Relaxed crystal structures

Lu(OH)2Cl (P21/m), relaxed in r2SCAN+rVV10:
{"group": "P2_1/m", "cell": {"a": 6.13, "b": 3.493, "c": 6.517, "beta": 104.91}, "sites": [["Lu", "2e", 0.2204, 0.25, 0.3927], ["O", "2e", 0.0437, 0.25, 0.6603], ["O", "2e", 0.6053, 0.25, 0.4069], ["H", "2e", 0.133, 0.25, 0.8064], ["H", "2e", 0.6269, 0.25, 0.2648], ["Cl", "2e", 0.7266, 0.25, 0.9238]]}

LuO(OH) (P21/m), relaxed in r2SCAN+rVV10:
{"group": "P2_1/m", "cell": {"a": 4.234, "b": 3.522, "c": 5.808, "beta": 109.42}, "sites": [["Lu", "2e", 0.1663, 0.25, 0.3113], ["O", "2e", 0.7316, 0.25, 0.4449], ["O", "2e", 0.7492, 0.25, 0.938], ["H", "2e", 0.5146, 0.25, 0.9195]]}

Lu(IO3)(OH)2 (P1), relaxed in r2SCAN+rVV10:
{"group": "P1", "cell": {"a": 5.049, "b": 6, "c": 3.634, "alpha": 86.92, "beta": 97.73, "gamma": 104.78}, "sites": [["Lu", "1a", 0, 0, 0], ["I", "1a", 0.3115, 0.5807, -0.2349], ["O", "1a", 0.3473, 0.3231, 0.0468], ["O", "1a", 0.5818, 0.7773, 1.0609], ["O", "1a", 0.0099, 0.6148, -0.0397], ["O", "1a", 0.2513, 0.9434, 0.5377], ["O", "1a", 0.8495, 0.1634, 0.4742], ["H", "1a", 0.4402, 1.0355, 0.5361], ["H", "1a", 0.7535, 0.2791, 0.3805]]}

Lu(BrO3)(OH)2 (P1), relaxed in r2SCAN+rVV10:
{"group": "P1", "cell": {"a": 4.979, "b": 6.165, "c": 3.519, "alpha": 85.59, "beta": 95.33, "gamma": 105.65}, "sites": [["Lu", "1a", 0, 0, 0], ["Br", "1a", 0.3085, 0.5874, -0.1757], ["O", "1a", 0.3314, 0.3397, 0.0338], ["O", "1a", 0.5725, 0.7585, 1.0741], ["O", "1a", 0.0184, 0.6124, 0.0026], ["O", "1a", 0.2512, 0.9598, 0.5352], ["O", "1a", 0.8131, 0.1446, 0.4708], ["H", "1a", 0.4517, 1.0341, 0.5183], ["H", "1a", 0.7881, 0.2924, 0.3979]]}

LuHCl2 (R3m), relaxed in r2SCAN+rVV10:
{"group": "R3m", "cell": {"a": 3.614, "c": 19.488}, "sites": [["Lu", "3a", 0, 0, 0], ["H", "3a", 0, 0, 0.6667], ["Cl", "3a", 0, 0, 0.4227], ["Cl", "3a", 0, 0, 0.244]]}

Lu(IO3)(OH)2 (P1), relaxed in r2SCAN+rVV10:
{"group": "P1", "cell": {"a": 4.287, "b": 4.356, "c": 7.025, "alpha": 84.05, "beta": 95.67, "gamma": 90.59}, "sites": [["Lu", "1a", 0, 0, 0], ["I", "1a", 0.7061, 0.0745, 0.4464], ["O", "1a", 0.0459, 0.0474, 0.3127], ["O", "1a", -0.0666, 0.0547, 0.681], ["O", "1a", 0.637, 0.4824, 0.4022], ["O", "1a", 0.5091, 0.9231, 0.0725], ["O", "1a", 0.9964, 0.5031, 0.9408], ["H", "1a", 0.516, 0.711, 0.1326], ["H", "1a", 0.9788, 0.5297, 0.8017]]}
